Relaxed surfaces of TaAlO4 (Pbcn)

Miller indices refer to the conventional cell with roughly a = 4.5 Å, b = 11.3 Å, c = 4.8 Å. A slab's termination, or an adsorbate's site, needn't be the most stable one. Unless it was free, the lattice is the bulk crystal's, which may come from another functional.

A (001) slab (12 Al, 48 O and 12 Ta atoms), relaxed in r2SCAN:
72
Lattice="4.4727 0 0 0 11.2862 0 0 0 28.4431" pbc="T T F"
O 1.746 2.244 7.317
O 0.49 7.887 7.317
O 1.114 5.104 7.448
O 1.122 10.747 7.448
Al 2.151 0.767 8.264
Ta 2.064 3.795 8.315
Al 0.086 6.41 8.264
Ta 0.173 9.438 8.315
O 3.497 5.007 8.943
O 3.212 10.65 8.943
O 3.376 2.089 9.097
O 3.333 7.732 9.097
O 1.214 0.685 9.842
O 1.023 6.328 9.842
O 1.028 3.568 9.866
O 1.208 9.211 9.866
Al 4.444 4.933 10.616
Al 2.265 10.576 10.616
Ta 4.417 1.885 10.668
Ta 2.292 7.528 10.668
O 3.471 3.542 11.428
O 3.238 9.185 11.428
O 3.283 0.613 11.482
O 3.426 6.256 11.482
O 1.26 2.132 12.24
O 1.044 5.003 12.193
O 0.976 7.775 12.24
O 1.193 10.646 12.193
Al 2.232 0.732 13.042
Ta 2.211 3.748 13.03
Al 0.005 6.376 13.042
Ta 0.025 9.391 13.03
O 3.276 2.104 13.828
O 3.433 7.747 13.828
O 3.439 4.989 13.851
O 3.271 10.632 13.851
O 1.202 0.655 14.592
O 1.039 3.539 14.615
O 1.034 6.298 14.592
O 1.197 9.182 14.615
Ta 4.447 1.895 15.413
Al 4.468 4.911 15.401
Ta 2.262 7.538 15.413
Al 2.241 10.554 15.401
O 3.28 0.64 16.25
O 3.497 3.511 16.203
O 3.429 6.283 16.25
O 3.213 9.155 16.203
O 1.235 2.101 17.015
O 1.047 5.03 16.961
O 1.001 7.744 17.015
O 1.189 10.673 16.961
Al 2.208 0.711 17.827
Ta 2.181 3.758 17.776
Al 0.029 6.354 17.827
Ta 0.056 9.401 17.776
O 3.264 2.075 18.577
O 3.45 4.958 18.601
O 3.445 7.718 18.577
O 3.259 10.601 18.601
O 1.139 3.554 19.346
O 1.097 9.197 19.346
O 1.26 0.636 19.501
O 0.976 6.279 19.501
Ta 4.3 1.848 20.128
Ta 2.409 7.491 20.128
Al 4.387 4.876 20.179
Al 2.322 10.519 20.179
O 3.35 0.539 20.995
O 3.359 6.182 20.995
O 3.983 3.4 21.126
O 2.726 9.043 21.126

A (010) slab (4 Al, 16 O and 4 Ta atoms), relaxed in r2SCAN:
24
Lattice="4.4727 0 0 0 4.759 0 0 0 24.8917" pbc="T T F"
O 1.054 0.123 7.389
O 3.418 2.257 7.389
Al 2.236 3.569 7.759
Ta 0 1.19 8.557
O 1.272 2.668 8.938
O 3.201 4.47 8.938
O 0.995 0.346 10.303
O 3.478 2.034 10.303
Ta 2.236 3.569 10.62
Al 0 1.19 11.649
O 1.045 2.735 11.832
O 3.428 4.403 11.832
O 1.045 0.356 13.06
O 3.428 2.024 13.06
Al 0 3.569 13.242
Ta 2.236 1.19 14.272
O 0.995 2.725 14.588
O 3.478 4.413 14.588
O 1.272 0.289 15.953
O 3.201 2.091 15.953
Ta 0 3.569 16.335
Al 2.236 1.19 17.133
O 1.054 2.502 17.503
O 3.418 4.636 17.503

A (110) slab (12 Al, 48 O and 12 Ta atoms), relaxed in r2SCAN:
72
Lattice="4.759 0 0 0 12.1402 0 0 0 27.0509" pbc="T T F"
O 3.408 4.782 7.168
O 3.73 10.852 7.168
O 4.078 1.499 7.77
O 3.061 7.569 7.77
Al 3.537 3.168 7.916
Al 3.601 9.238 7.916
O 1.924 2.861 8.515
O 0.455 8.931 8.515
Ta 3.391 5.951 8.656
Ta 3.747 12.022 8.656
O 4.357 4.064 9.239
O 2.782 10.134 9.239
O 1.891 5.38 9.626
O 0.489 11.45 9.626
Ta 1.174 3.356 10.114
Ta 1.206 9.426 10.114
O 2.734 0.605 10.184
O 4.405 6.675 10.184
O 0.337 1.747 10.669
O 2.043 7.817 10.669
Al 1.222 0.139 11.169
Al 1.157 6.209 11.169
O 2.765 3.17 11.313
O 4.373 9.24 11.313
Al 3.565 1.485 11.697
O 0.423 4.575 11.666
Al 3.573 7.555 11.697
O 1.957 10.645 11.666
O 2.748 5.886 12.142
O 4.391 11.956 12.142
O 2.014 1.043 12.63
O 0.365 7.113 12.63
Ta 3.59 4.303 12.83
Ta 3.548 10.373 12.83
O 4.392 2.409 13.133
O 2.747 8.479 13.133
O 2.012 3.661 13.918
O 0.367 9.731 13.918
Ta 1.211 1.767 14.221
Ta 1.169 7.837 14.221
O 4.394 5.027 14.421
O 2.745 11.098 14.421
O 0.368 0.184 14.909
O 2.011 6.254 14.909
O 2.802 1.495 15.385
Al 1.186 4.585 15.354
O 4.336 7.565 15.385
Al 1.194 10.655 15.354
O 0.386 2.9 15.738
O 1.994 8.97 15.738
Al 3.602 5.931 15.882
Al 3.537 12.001 15.882
O 2.716 4.323 16.382
O 4.422 10.393 16.382
Ta 3.553 2.714 16.937
O 0.354 5.465 16.867
Ta 3.585 8.784 16.937
O 2.025 11.535 16.867
O 4.27 0.69 17.424
O 2.868 6.761 17.424
O 1.977 2.006 17.812
O 0.402 8.076 17.812
Ta 1.012 0.119 18.395
Ta 1.368 6.189 18.395
O 4.304 3.209 18.536
O 2.835 9.279 18.536
Al 1.158 2.902 19.135
Al 1.222 8.973 19.135
O 1.698 4.571 19.281
O 0.681 10.641 19.281
O 1.029 1.289 19.883
O 1.351 7.359 19.883

A (111) slab (16 Al, 64 O and 16 Ta atoms), relaxed in r2SCAN:
96
Lattice="6.531 0 0 3.0631 11.7474 0 0 0 28.2556" pbc="T T F"
O 8.489 8.518 7.284
O 3.876 4.025 8.094
O 8.559 11.155 8.377
O 1.829 2.491 8.498
O 4.214 6.888 8.463
Ta 8.384 9.345 8.792
Al 3.611 2.453 8.912
O 6.286 9.548 8.862
O 5.509 2.178 9.007
Al 5.004 8.287 9.097
Ta 7.003 3.384 9.343
O 1.685 5.097 9.292
O 3.893 9.61 9.337
Ta 3.717 5.335 9.369
O 3.501 0.659 9.475
O 5.796 5.031 9.63
Al 5.432 0.436 9.82
Ta 5.27 11.034 9.857
Al 7.042 6.272 10.136
O 8.264 7.653 10.085
O 0.753 0.444 10.252
O 3.587 3.299 10.534
O 5.715 7.598 10.584
O 8.281 10.621 10.919
O 7.321 3.039 11.139
O 3.55 5.988 11.31
O 5.607 10.346 11.53
O 5.331 1.413 11.59
O 7.44 5.826 11.827
Al 2.274 7.265 11.823
Al 0.63 1.358 12.001
O 3.521 8.663 12.123
O 2.511 1.196 12.207
Ta 3.924 2.524 12.229
Ta 5.494 8.327 12.419
O 7.478 8.51 12.51
O 5.233 4.11 12.586
Ta 8.691 10.174 12.674
O 3.618 11.43 12.847
O 2.664 4.023 12.976
Ta 7.217 4.255 12.968
Al 3.948 5.397 13.015
Al 5.449 11.298 13.187
O 5.266 6.741 13.359
O 7.307 11.267 13.468
O 7.09 2.365 13.58
O 2.645 6.672 13.622
O 5.367 9.576 13.955
O 4.227 2.172 14.301
O 6.949 5.076 14.634
O 2.504 9.383 14.676
O 2.287 0.481 14.788
O 4.328 5.006 14.897
Al 4.145 0.449 15.069
Al 5.646 6.35 15.241
Ta 2.377 7.492 15.288
O 6.93 7.724 15.28
O 5.976 0.317 15.408
Ta 0.903 1.573 15.582
O 2.116 3.237 15.746
O 4.361 7.637 15.669
Ta 4.1 3.42 15.837
Ta 5.67 9.223 16.026
O 7.083 10.552 16.048
O 6.073 3.084 16.133
Al 8.964 10.389 16.255
Al 7.321 4.482 16.432
O 2.154 5.921 16.429
O 3.987 1.402 16.725
O 4.263 10.334 16.665
O 6.044 5.76 16.946
O 2.273 8.708 17.117
O 1.313 1.127 17.337
O 3.879 4.15 17.672
O 6.007 8.449 17.722
O 8.841 11.304 18.004
Al 2.552 5.476 18.12
O 1.33 4.095 18.171
Ta 4.324 0.713 18.398
Al 4.162 11.311 18.436
O 3.798 6.717 18.625
O 6.093 11.089 18.781
O 5.701 2.137 18.919
Ta 5.877 6.412 18.887
Ta 2.591 8.363 18.913
O 7.91 6.651 18.964
Al 4.59 3.46 19.159
O 4.085 9.57 19.248
Al 5.983 9.294 19.344
O 3.308 2.199 19.394
Ta 1.21 2.402 19.464
O 5.38 4.86 19.793
O 7.765 9.256 19.758
O 1.036 0.592 19.879
O 5.719 7.722 20.162
O 1.105 3.23 20.972
